Relaxed crystal structures

Hg4Te2SeS (I-42m), relaxed in r2SCAN+rVV10:
{"group": "I-42m", "cell": {"a": 6.289, "c": 12.491}, "sites": [["Hg", "8i", 0.2425, 0.2425, 0.386], ["Te", "4d", 0, 0.5, 0.25], ["Se", "2a", 0, 0, 0], ["S", "2b", 0, 0, 0.5]]}

Hg6Tl2Te (C2/c), relaxed in r2SCAN+rVV10:
{"group": "C2/c", "cell": {"a": 9.62, "b": 12.234, "c": 9.049, "beta": 105.79}, "sites": [["Hg", "8f", 0.1708, 0.1484, 0.2396], ["Hg", "8f", 0.1893, 0.1441, 0.5915], ["Hg", "8f", 0.1256, 0.0673, 0.9014], ["Tl", "8f", 0.0604, 0.3323, 0.955], ["Te", "4e", 0, 0.4449, 0.25]]}
